Relaxed point defects in Sn5B2O13 (P2)

Each is one defect in a periodic cell, named by the atoms that it adds and removes. Nearby atoms may have rearranged, and its site needn't be the most stable one. Unless it was free, the lattice is the bulk crystal's, which may come from another functional.

One interstitial Sn atom (B16O104Sn41, charge +2), loosely relaxed in r2SCAN:
161
Lattice="6.7044 -6.4363 0.0088 6.7044 6.4363 0.0088 2.7253 0 21.4302" pbc="T T T"
O 5.014 3.19 0.348
O 5.067 -3.234 0.35
O 5.068 -0.031 0.354
O 11.733 -0.033 0.369
O 2.985 -1.64 1.599
Sn 5.011 -1.628 1.604
Sn 11.769 -1.64 1.567
O 9.688 1.546 1.61
Sn 5.015 1.582 1.585
Sn 11.716 1.598 1.587
O 7.049 -4.871 1.691
Sn 8.348 -3.266 1.701
O 7.066 -1.632 1.719
Sn 1.696 -0.03 1.741
Sn 8.343 -0.007 1.651
O 2.981 1.599 1.651
O 7.054 1.602 1.703
O 7.08 4.796 1.724
O 9.7 -1.63 1.836
Sn 8.414 3.183 1.753
O 4.902 -3.222 2.983
O 4.949 0.009 2.992
O 5.02 3.216 3.009
O 11.697 0.031 3.056
O 8.425 -3.41 3.733
O 1.907 -0.203 3.733
O 8.413 -0.03 3.702
O 8.67 2.989 3.742
B 5.206 -3.01 4.348
B 12.17 0.338 4.345
B 5.507 3.364 4.33
B 5.236 0.245 4.353
O 6.661 -5.46 4.489
O 6.426 -2.357 4.548
O 6.674 4.06 4.485
Sn 9.912 -1.519 4.59
O 6.421 0.985 4.556
B 7.582 -3.064 4.719
B 1.138 0.246 4.699
B 7.616 0.349 4.715
B 7.89 3.423 4.709
O 4.446 -3.427 5.339
O 4.478 -0.175 5.341
O 4.664 3.083 5.344
O 11.396 -0.041 5.385
O 8.084 0.048 6.014
O 8.054 -3.196 6.051
O 1.425 0.028 6.06
O 8.187 3.234 6.076
O 10.085 -1.599 7.204
Sn 4.675 -3.224 7.343
O 6.007 -1.611 7.347
Sn 4.684 -0.003 7.347
O 6.036 -4.81 7.366
Sn 8.073 -4.823 7.443
O 3.39 -1.614 7.444
O 3.399 1.629 7.386
O 6.042 1.592 7.369
Sn 8.08 1.622 7.449
O 10.103 1.568 7.444
Sn 4.743 3.196 7.402
O 6.026 4.83 7.354
Sn 8.077 4.834 7.431
Sn 8.012 -1.608 7.472
Sn 11.455 0.019 7.468
O 8.087 -3.212 8.682
O 1.329 0.001 8.673
O 8.075 -0.005 8.675
O 8.03 3.225 8.684
O 4.723 -3.225 9.411
O 4.72 0.006 9.408
O 4.702 3.237 9.434
O 11.418 -0.017 9.476
O 6.767 -4.827 10.717
O 9.354 -4.826 10.696
Sn 4.707 -1.608 10.73
O 6.768 -1.607 10.699
O 9.358 -1.607 10.704
Sn 4.708 1.599 10.748
O 6.768 1.612 10.711
O 9.354 1.609 10.695
Sn 8.064 3.223 10.749
O 6.765 4.828 10.734
O 9.355 4.829 10.697
Sn 8.061 -3.216 10.757
Sn 11.415 -1.614 10.806
Sn 8.06 0.001 10.756
Sn 14.768 -0.002 10.758
Sn 11.412 1.624 10.773
O 4.694 -0.008 12.037
O 11.394 -3.236 12.057
O 11.393 0.013 12.063
O 11.397 3.231 12.052
O 8.082 -3.21 12.789
O 8.083 0.008 12.788
O 14.787 0.01 12.793
O 8.084 3.226 12.785
O 6.035 -1.613 14.015
O 12.734 -1.615 14.014
O 6.035 1.601 14.01
O 12.737 1.608 14.022
Sn 8.063 4.844 14.05
Sn 8.064 -4.812 14.055
O 10.103 -4.829 14.093
Sn 11.434 -3.225 14.14
Sn 8.065 -1.593 14.056
O 10.106 -1.611 14.087
Sn 4.73 -0.003 14.128
Sn 11.432 0.002 14.141
Sn 8.065 1.626 14.054
O 10.104 1.615 14.091
Sn 11.433 3.22 14.141
O 10.103 4.83 14.094
O 8.008 -3.19 15.401
O 8.012 0.03 15.4
O 14.714 0.029 15.408
O 8.01 3.25 15.397
O 11.601 -3.392 16.131
O 4.888 -0.169 16.127
O 11.593 -0.169 16.13
O 11.589 3.054 16.137
B 8.369 -3.004 16.758
B 8.369 0.223 16.757
B 15.074 0.216 16.765
B 8.367 3.44 16.754
O 9.576 0.878 16.949
O 9.576 -5.57 16.959
O 9.58 -2.358 16.95
O 9.572 4.092 16.959
B 10.795 -3.014 17.099
B 4.09 0.213 17.103
B 10.794 0.227 17.098
B 10.793 3.444 17.11
O 7.556 -3.424 17.711
O 7.557 -0.198 17.71
O 14.257 -0.205 17.716
O 7.549 3.017 17.704
O 11.165 -3.233 18.461
O 4.455 -0.003 18.468
O 11.167 0.014 18.458
O 11.163 3.233 18.473
Sn 7.727 -3.251 19.686
Sn 7.728 -0.035 19.686
Sn 14.433 -0.032 19.688
Sn 7.726 3.181 19.676
O 9.053 -4.858 19.792
Sn 4.395 -1.622 19.841
O 9.055 -1.639 19.765
Sn 11.095 -1.628 19.78
Sn 4.394 1.587 19.826
O 9.054 1.581 19.782
Sn 11.099 1.606 19.817
O 9.049 4.797 19.799
O 6.432 -1.645 19.861
O 13.131 -1.645 19.87
O 6.429 1.572 19.865
O 13.135 1.572 19.874
O 11.086 -3.221 21.092
O 4.367 -0.018 21.107
O 11.073 -0.04 21.064
O 11.069 3.19 21.113

One interstitial Sn atom (B16O104Sn41, charge +3, atomic moments summing to 0.9 μB), loosely relaxed in r2SCAN:
161
Lattice="6.7044 -6.4363 0.0088 6.7044 6.4363 0.0088 2.7253 0 21.4302" pbc="T T T"
O 5.046 3.181 0.346
O 5.09 -3.229 0.354
O 5.081 -0.03 0.356
O 11.775 -0.011 0.361
Sn 11.802 -1.632 1.527
O 3.007 -1.63 1.617
Sn 5.032 -1.626 1.6
O 9.712 1.542 1.624
Sn 5.048 1.576 1.577
Sn 11.742 1.608 1.583
Sn 8.392 -3.245 1.701
O 7.093 -1.627 1.743
Sn 1.723 -0.019 1.747
Sn 8.382 -0.011 1.665
O 3.011 1.616 1.703
O 7.085 1.588 1.739
O 7.102 4.804 1.744
O 7.082 -4.833 1.772
Sn 8.44 3.19 1.753
O 9.746 -1.623 1.854
O 4.875 -3.23 2.974
O 4.962 0.004 2.982
O 11.717 0.019 3.022
O 5.051 3.231 2.984
O 1.891 -0.172 3.745
O 8.677 2.966 3.744
O 8.532 -3.215 3.802
O 8.483 -0.144 3.77
B 5.172 -3.035 4.336
B 5.262 0.235 4.333
B 12.149 0.309 4.308
B 5.513 3.411 4.282
O 6.616 -5.471 4.527
O 6.401 -2.388 4.521
O 6.471 0.955 4.518
O 6.686 4.044 4.514
Sn 9.896 -1.581 4.696
B 1.111 0.242 4.713
B 7.64 0.302 4.743
B 7.908 3.401 4.715
B 7.569 -3.02 4.753
O 4.42 -3.449 5.333
O 4.494 -0.147 5.327
O 11.338 -0.125 5.323
O 4.577 3.243 5.281
O 8.062 0.019 6.046
O 8.021 -3.177 6.073
O 1.405 0.023 6.07
O 8.196 3.222 6.082
O 10.029 -1.604 7.105
O 6.012 -4.817 7.343
Sn 4.636 -3.228 7.335
O 5.97 -1.617 7.338
Sn 4.655 -0.003 7.335
O 3.375 1.643 7.34
O 6.017 1.609 7.308
O 5.991 4.828 7.332
O 3.365 -1.611 7.418
Sn 11.439 0.024 7.448
O 10.079 1.55 7.419
Sn 4.724 3.194 7.405
Sn 8.054 4.83 7.435
Sn 8.046 -4.836 7.457
Sn 7.956 -1.61 7.531
Sn 8.055 1.627 7.459
O 8.074 -3.231 8.692
O 1.309 -0.006 8.672
O 8.046 0.008 8.686
O 8.005 3.225 8.682
O 4.7 -3.234 9.391
O 4.704 0.015 9.387
O 11.387 -0.032 9.448
O 4.671 3.242 9.415
O 6.751 -4.831 10.704
O 9.338 -4.831 10.685
Sn 4.691 -1.614 10.72
O 6.753 -1.612 10.679
O 9.342 -1.61 10.686
Sn 4.69 1.597 10.75
O 6.751 1.611 10.703
O 9.337 1.607 10.683
O 6.744 4.825 10.722
O 9.342 4.827 10.679
Sn 8.049 -3.22 10.774
Sn 11.397 -1.616 10.808
Sn 8.047 -0.003 10.772
Sn 14.753 -0.009 10.766
Sn 11.394 1.621 10.767
Sn 8.051 3.224 10.757
O 11.38 -3.239 12.047
O 4.686 -0.013 12.023
O 11.388 3.227 12.038
O 11.379 0.013 12.05
O 8.075 -3.21 12.79
O 8.075 0.007 12.79
O 14.781 0.012 12.792
O 8.079 3.223 12.782
O 6.034 -1.615 14.005
O 12.735 -1.616 14.004
O 6.03 1.602 13.999
O 12.734 1.604 14.013
Sn 8.062 4.843 14.048
Sn 8.061 -4.812 14.059
O 10.102 -4.831 14.085
Sn 11.43 -3.221 14.142
Sn 8.061 -1.594 14.063
O 10.099 -1.611 14.083
Sn 4.727 -0.008 14.127
Sn 11.429 -0.004 14.143
Sn 8.062 1.627 14.058
O 10.102 1.611 14.085
Sn 11.431 3.221 14.138
O 10.099 4.828 14.087
O 8.013 -3.193 15.403
O 8.015 0.031 15.401
O 14.719 0.027 15.408
O 8.016 3.251 15.397
O 11.601 -3.394 16.133
O 4.89 -0.172 16.128
O 11.593 -0.174 16.133
O 11.588 3.05 16.138
B 8.373 -3.008 16.76
B 8.373 0.22 16.758
B 15.079 0.211 16.763
B 8.372 3.438 16.754
O 9.579 -5.578 16.967
O 9.583 -2.363 16.961
O 9.58 0.871 16.96
O 9.575 4.088 16.969
B 10.801 -3.012 17.103
B 4.096 0.209 17.105
B 10.799 0.225 17.103
B 10.798 3.444 17.114
O 7.557 -3.427 17.711
O 7.559 -0.204 17.709
O 14.259 -0.213 17.712
O 7.551 3.012 17.7
O 11.182 -3.224 18.467
O 4.467 -0.001 18.473
O 11.181 0.018 18.465
O 11.175 3.239 18.48
Sn 7.744 -3.243 19.682
Sn 7.746 -0.031 19.681
Sn 14.452 -0.023 19.677
Sn 7.745 3.185 19.667
O 9.073 -4.848 19.799
Sn 4.411 -1.616 19.846
O 9.074 -1.635 19.78
Sn 11.116 -1.62 19.784
Sn 4.413 1.595 19.818
O 9.072 1.583 19.795
Sn 11.118 1.611 19.817
O 9.066 4.803 19.817
O 6.447 -1.639 19.877
O 13.154 -1.639 19.887
O 6.447 1.575 19.874
O 13.153 1.578 19.884
O 11.111 -3.218 21.102
O 4.38 -0.001 21.122
O 11.096 -0.037 21.08
O 11.085 3.192 21.125

O in place of one B atom (B15O105Sn40, charge +1), loosely relaxed in r2SCAN:
160
Lattice="6.7044 -6.4363 0.0088 6.7044 6.4363 0.0088 2.7253 0 21.4302" pbc="T T T"
O 5.034 -3.269 0.32
O 11.745 0.011 0.349
O 5.058 3.272 0.325
O 5.066 0.01 0.414
Sn 5.021 -1.675 1.533
O 3.005 -1.584 1.577
O 9.67 -1.6 1.597
Sn 11.71 -1.576 1.608
O 2.997 1.618 1.584
Sn 11.715 1.596 1.62
Sn 5.021 1.69 1.553
O 7.056 -4.82 1.704
Sn 8.383 -3.212 1.747
O 7.034 -1.611 1.679
Sn 1.683 0.019 1.73
Sn 8.358 0.005 1.739
O 7.048 1.637 1.709
O 9.67 1.608 1.658
O 7.057 4.857 1.721
Sn 8.388 3.245 1.752
O 4.936 -3.202 2.963
O 11.62 0.016 2.996
O 4.972 0.103 3.05
O 4.924 3.26 2.969
O 8.583 -3.397 3.729
O 8.438 -0.276 3.723
O 1.967 -0.102 3.72
O 8.668 3.329 3.74
B 5.323 -3.015 4.325
B 12.028 0.193 4.347
B 5.293 3.411 4.332
O 4.939 0.533 4.391
O 6.568 -5.652 4.468
O 6.54 -2.385 4.48
O 7.261 1.643 4.53
O 6.537 3.953 4.563
B 7.757 -3 4.682
B 1.094 0.196 4.671
B 7.95 0.458 4.709
B 7.681 3.053 4.712
O 4.56 -0.421 5.175
O 4.541 -3.422 5.311
O 11.227 -0.159 5.335
O 4.476 3.061 5.318
O 8.112 -3.207 6.043
O 1.44 0.004 6.028
O 8.08 0.042 6.053
O 8.181 3.192 6.108
O 6.034 -4.845 7.341
Sn 4.696 -3.246 7.319
O 6.016 -1.597 7.313
Sn 11.41 -0.021 7.343
O 6.004 1.566 7.311
Sn 4.691 3.206 7.334
O 6.025 4.801 7.34
Sn 8.062 -4.842 7.405
O 3.419 -1.598 7.371
Sn 8.07 -1.607 7.382
O 10.093 -1.627 7.426
O 3.403 1.556 7.373
Sn 8.072 1.614 7.449
Sn 8.069 4.806 7.371
Sn 4.71 -0.017 7.483
O 10.108 1.578 7.461
O 8.048 -3.226 8.648
O 1.36 -0.028 8.642
O 8.012 -0.02 8.668
O 8.042 3.224 8.689
O 4.739 -3.219 9.4
O 11.452 -0.027 9.41
O 4.731 3.18 9.408
O 4.74 -0.019 9.48
O 6.777 -4.842 10.709
O 9.365 -4.843 10.693
Sn 8.07 -3.232 10.712
O 6.773 -1.628 10.736
O 9.365 -1.624 10.692
Sn 11.423 -1.627 10.731
Sn 8.068 -0.017 10.73
O 6.773 1.594 10.737
O 9.364 1.591 10.689
Sn 11.422 1.584 10.717
Sn 8.071 3.205 10.737
O 6.774 4.811 10.736
O 9.369 4.812 10.712
Sn 8.068 6.419 10.713
Sn 4.719 -1.643 10.774
Sn 4.717 1.598 10.78
O 11.404 -0.016 12.035
O 11.405 3.178 12.047
O 11.403 -3.222 12.053
O 4.703 -0.022 12.062
O 8.094 -3.23 12.763
O 8.094 -0.009 12.775
O 14.797 -0.009 12.772
O 8.095 3.204 12.778
Sn 8.077 -4.833 14.027
O 6.043 -1.632 14.016
Sn 8.075 -1.615 14.03
O 12.749 -1.626 14.026
O 6.045 1.594 14.02
Sn 8.075 1.602 14.044
O 12.751 1.591 14.027
Sn 8.077 4.826 14.03
O 10.114 -4.839 14.088
Sn 11.443 -3.231 14.141
O 10.113 -1.622 14.088
Sn 4.74 -0.012 14.139
Sn 11.442 -0.012 14.121
O 10.111 1.594 14.091
Sn 11.442 3.198 14.138
O 10.115 4.811 14.089
O 8.03 -3.208 15.384
O 8.012 0.006 15.396
O 14.732 0.011 15.393
O 8.021 3.232 15.388
O 11.584 -3.393 16.141
O 4.89 -0.18 16.135
O 11.577 -0.173 16.13
O 11.587 3.045 16.14
B 8.364 -2.997 16.743
B 8.367 3.435 16.745
B 8.363 0.22 16.754
B 15.075 0.217 16.753
O 9.578 -5.569 16.946
O 9.567 0.881 16.943
O 9.571 4.089 16.949
O 9.57 -2.349 16.958
B 10.792 -2.992 17.115
B 4.094 0.226 17.106
B 10.787 0.229 17.105
B 10.793 3.446 17.112
O 7.525 -3.38 17.691
O 7.547 -0.175 17.716
O 14.246 -0.172 17.705
O 7.542 3.033 17.697
O 11.166 -3.188 18.476
O 4.467 0.032 18.467
O 11.147 0.028 18.471
O 11.162 3.251 18.477
O 9.043 -4.823 19.738
Sn 7.713 -3.222 19.668
Sn 7.721 0.004 19.699
Sn 14.422 0.003 19.688
Sn 7.717 3.231 19.673
O 9.046 4.836 19.747
Sn 4.382 -1.596 19.834
O 9.037 -1.605 19.789
Sn 11.084 -1.598 19.843
O 13.119 -1.606 19.849
Sn 4.381 1.621 19.831
O 9.039 1.615 19.788
Sn 11.083 1.623 19.838
O 13.117 1.603 19.845
O 6.423 -1.606 19.873
O 6.425 1.607 19.871
O 11.052 -3.214 21.104
O 4.347 0.008 21.093
O 11.048 0.011 21.103
O 11.062 3.227 21.111

O in place of one B atom (B15O105Sn40, charge -1), loosely relaxed in r2SCAN:
160
Lattice="6.7044 -6.4363 0.0088 6.7044 6.4363 0.0088 2.7253 0 21.4302" pbc="T T T"
O 5.036 -3.253 0.347
O 5.068 -0.006 0.395
O 11.739 -0.026 0.358
O 5.044 3.2 0.358
O 2.991 -1.602 1.513
Sn 5.015 -1.646 1.624
O 9.673 -1.635 1.601
Sn 11.713 -1.626 1.636
O 2.971 1.591 1.565
O 9.675 1.565 1.625
Sn 11.708 1.584 1.623
O 7.044 -4.85 1.679
O 7.049 -1.646 1.66
Sn 1.676 -0.021 1.735
Sn 5.008 1.621 1.658
O 7.051 1.596 1.729
O 7.045 4.828 1.667
Sn 8.377 -3.246 1.752
Sn 8.363 -0.026 1.769
Sn 8.398 3.218 1.803
O 4.937 -3.239 2.979
O 4.841 -0.006 3.002
O 11.625 -0.008 3.002
O 4.922 3.223 2.993
O 8.568 -3.416 3.731
O 8.42 -0.306 3.74
O 1.892 -0.092 3.707
O 8.746 3.399 3.718
B 5.305 -3.044 4.347
O 5.376 0.19 4.366
B 12.004 0.189 4.361
B 5.324 3.391 4.375
O 6.522 -5.623 4.512
O 6.523 -2.431 4.515
O 7.361 1.683 4.602
O 6.554 3.944 4.553
B 7.752 -3.01 4.689
B 1.057 0.217 4.671
B 7.959 0.48 4.713
B 7.756 3.091 4.657
O 4.518 -3.466 5.322
O 4.433 -0.395 5.25
O 11.191 -0.161 5.341
O 4.449 3.072 5.323
O 8.14 -3.188 6.05
O 1.433 0.041 6.031
O 8.103 0.028 6.067
O 8.247 3.251 6.104
Sn 4.689 -3.222 7.307
Sn 4.706 0.002 7.282
Sn 11.407 -0.001 7.341
O 6.013 1.604 7.326
Sn 4.689 3.222 7.301
O 6.035 -4.827 7.362
Sn 8.07 -4.811 7.394
O 3.412 -1.594 7.44
O 6.029 -1.611 7.355
Sn 8.066 -1.581 7.381
O 3.392 1.597 7.433
Sn 8.066 1.648 7.38
O 6.026 4.832 7.355
Sn 8.076 4.833 7.351
O 10.093 -1.605 7.47
O 10.108 1.591 7.492
O 1.337 -0.003 8.644
O 8.044 -3.204 8.662
O 8.025 0.021 8.666
O 8.028 3.238 8.684
O 4.738 -3.214 9.404
O 4.746 0.005 9.394
O 11.454 0 9.43
O 4.741 3.22 9.399
O 6.773 -4.823 10.738
O 9.359 -4.824 10.702
Sn 8.066 -3.211 10.703
Sn 4.714 -1.603 10.699
O 6.771 -1.605 10.743
O 9.362 -1.602 10.71
Sn 11.418 -1.611 10.722
Sn 1.36 0 10.687
Sn 8.062 0.005 10.704
Sn 4.713 1.61 10.696
O 9.361 1.611 10.715
Sn 11.416 1.617 10.721
Sn 8.064 3.222 10.71
O 9.362 4.833 10.713
O 6.769 1.613 10.751
O 6.769 4.832 10.757
O 11.394 -3.22 12.037
O 4.693 0.005 12.026
O 11.398 0.004 12.043
O 11.401 3.225 12.04
O 8.09 -3.205 12.766
O 8.089 0.014 12.772
O 14.793 0.014 12.772
O 8.09 3.227 12.772
Sn 8.067 -4.808 14.026
O 6.039 -1.609 14.009
Sn 8.066 -1.588 14.032
O 12.742 -1.61 14.017
O 6.036 1.609 14.01
Sn 8.066 1.628 14.039
O 12.74 1.61 14.02
Sn 8.066 4.847 14.027
O 10.104 -4.823 14.086
Sn 11.433 -3.214 14.113
O 10.101 -1.603 14.089
Sn 4.729 -0.001 14.103
Sn 11.433 0 14.121
O 10.105 1.615 14.092
Sn 11.434 3.225 14.119
O 10.101 4.833 14.088
O 8.007 -3.184 15.39
O 8.003 0.035 15.403
O 14.709 0.035 15.397
O 8.006 3.256 15.396
O 11.589 -3.367 16.118
O 4.892 -0.151 16.107
O 11.592 -0.152 16.127
O 11.594 3.069 16.126
B 8.366 -2.986 16.751
B 8.367 0.232 16.766
B 15.073 0.229 16.758
B 8.367 3.448 16.758
O 9.58 -5.559 16.926
O 9.576 -2.335 16.932
O 9.579 0.885 16.934
O 9.579 4.096 16.938
B 10.794 -2.987 17.1
B 4.093 0.223 17.091
B 10.794 0.23 17.11
B 10.797 3.446 17.11
O 7.556 -3.393 17.709
O 7.569 -0.178 17.732
O 14.265 -0.18 17.717
O 7.56 3.037 17.718
O 4.449 0.005 18.447
O 11.152 -3.204 18.457
O 11.147 0.011 18.469
O 11.155 3.228 18.469
O 9.045 -4.852 19.738
Sn 7.721 -3.249 19.706
Sn 7.725 -0.027 19.739
Sn 14.429 -0.033 19.716
Sn 7.722 3.187 19.719
O 9.047 4.8 19.749
O 6.42 -1.637 19.845
O 9.045 -1.633 19.764
O 13.12 -1.641 19.844
Sn 4.382 1.599 19.826
O 6.418 1.575 19.842
O 9.048 1.585 19.769
O 13.122 1.574 19.844
Sn 4.382 -1.625 19.854
Sn 11.086 -1.619 19.855
Sn 11.087 1.601 19.862
O 11.054 -3.24 21.088
O 4.34 -0.009 21.074
O 11.052 -0.017 21.105
O 11.058 3.197 21.116

O in place of one B atom (B15O105Sn40, charge -2, atomic moments summing to 0.9 μB), loosely relaxed in r2SCAN:
160
Lattice="6.7044 -6.4363 0.0088 6.7044 6.4363 0.0088 2.7253 0 21.4302" pbc="T T T"
O 5.093 -0.053 0.216
O 5.041 -3.316 0.321
O 11.741 -0.094 0.364
O 5.047 3.086 0.369
O 2.975 -1.68 1.405
Sn 5.032 -1.655 1.544
O 7.102 -1.74 1.567
O 9.7 -1.697 1.61
Sn 11.732 -1.723 1.64
O 2.979 1.526 1.551
Sn 11.73 1.53 1.633
O 7.063 -4.922 1.662
Sn 8.403 -3.317 1.743
Sn 1.709 -0.091 1.732
Sn 5.037 1.459 1.697
O 9.696 1.492 1.658
O 7.104 1.553 1.675
O 7.056 4.765 1.652
Sn 8.356 -0.102 1.775
Sn 8.425 3.157 1.799
O 5.021 -0.168 2.81
O 4.972 -3.284 2.959
O 11.656 -0.074 3.013
O 4.935 3.144 3.012
O 8.525 -3.466 3.737
O 1.869 -0.117 3.716
O 8.753 3.483 3.704
O 8.395 -0.379 3.755
B 5.292 -3.017 4.315
B 11.994 0.173 4.363
B 5.306 3.374 4.385
O 6.504 -5.627 4.544
O 6.509 -2.404 4.524
O 7.467 1.694 4.543
B 7.781 3.11 4.63
O 6.543 3.914 4.575
B 7.73 -3.001 4.68
B 1.048 0.225 4.675
B 7.986 0.468 4.7
O 5.33 0.67 4.946
O 4.474 -3.347 5.313
O 11.151 -0.113 5.346
O 4.401 3.179 5.351
O 4.235 0.137 5.457
O 1.435 0.072 6.046
O 8.126 -3.159 6.054
O 8.116 0.064 6.075
O 8.254 3.283 6.102
Sn 4.66 -3.179 7.303
O 5.991 -1.553 7.345
Sn 11.377 0.038 7.338
Sn 4.664 3.266 7.325
O 6.005 -4.783 7.361
Sn 8.044 -4.775 7.401
O 12.705 -1.56 7.382
Sn 8.037 -1.549 7.371
O 5.988 1.657 7.427
Sn 8.039 1.684 7.372
Sn 8.049 4.86 7.355
O 3.375 -1.579 7.539
O 10.067 -1.562 7.52
Sn 4.662 0.048 7.465
O 10.088 1.634 7.518
O 3.352 1.679 7.58
O 7.98 -3.158 8.67
O 1.309 0.028 8.657
O 7.991 0.052 8.668
O 7.996 3.267 8.694
O 4.748 -3.174 9.423
O 11.449 0.035 9.434
O 4.741 3.257 9.436
O 4.746 0.033 9.492
Sn 8.061 -6.41 10.706
O 9.356 -4.797 10.717
Sn 8.059 -3.188 10.701
O 9.353 -1.576 10.714
Sn 11.413 -1.573 10.728
Sn 8.056 0.033 10.698
O 9.355 1.64 10.718
Sn 11.412 1.647 10.717
Sn 8.055 3.25 10.712
O 9.359 4.858 10.732
O 6.768 -4.799 10.757
Sn 4.707 -1.592 10.76
O 6.764 -1.579 10.778
O 6.762 1.64 10.788
Sn 4.709 1.661 10.755
O 6.765 4.863 10.782
O 11.389 0.036 12.042
O 11.383 -3.174 12.062
O 4.678 0.033 12.058
O 11.39 3.233 12.061
O 8.1 -3.193 12.757
O 8.102 0.035 12.757
O 14.806 0.031 12.778
O 8.102 3.255 12.769
Sn 8.072 -4.791 14.026
O 6.042 -1.593 13.982
Sn 8.073 -1.573 14.006
O 12.748 -1.59 14.002
O 6.043 1.629 13.988
Sn 8.074 1.65 14.019
O 12.747 1.626 14.004
Sn 8.072 4.865 14.035
O 10.109 -4.799 14.098
Sn 11.441 -3.194 14.126
O 10.11 -1.582 14.088
Sn 4.737 0.023 14.118
Sn 11.441 0.022 14.115
O 10.11 1.634 14.095
Sn 11.442 3.237 14.132
O 10.11 4.851 14.099
O 7.996 -3.163 15.366
O 8.009 0.049 15.356
O 14.7 0.052 15.395
O 8.005 3.268 15.386
O 11.635 -3.365 16.113
O 4.93 -0.153 16.105
O 11.634 -0.152 16.11
O 11.63 3.069 16.122
B 8.386 -3.006 16.728
B 8.392 0.207 16.716
B 15.09 0.215 16.758
B 8.384 3.444 16.754
O 9.607 -5.583 16.896
O 9.602 -2.361 16.882
O 9.605 0.844 16.894
O 9.607 4.08 16.909
B 10.813 -3.015 17.091
B 4.109 0.186 17.087
B 10.82 0.192 17.096
B 10.816 3.42 17.107
O 7.606 -3.468 17.681
O 7.59 -0.244 17.656
O 14.31 -0.232 17.718
O 7.591 3.023 17.712
O 11.146 -3.255 18.436
O 4.438 -0.063 18.432
O 11.158 -0.049 18.445
O 11.156 3.175 18.452
Sn 7.733 -0.079 19.648
O 9.055 -4.912 19.719
Sn 7.73 -3.307 19.687
O 6.426 -1.706 19.744
O 9.061 -1.705 19.684
Sn 14.438 -0.089 19.727
O 6.418 1.527 19.725
O 9.066 1.541 19.663
Sn 7.73 3.126 19.731
O 13.131 -1.697 19.821
Sn 4.392 1.537 19.807
Sn 11.091 1.538 19.85
O 13.13 1.516 19.798
O 9.056 4.739 19.754
Sn 4.397 -1.69 19.865
Sn 11.091 -1.68 19.854
O 11.087 -3.311 21.065
O 4.35 -0.061 21.056
O 11.078 -0.075 21.089
O 11.07 3.122 21.096
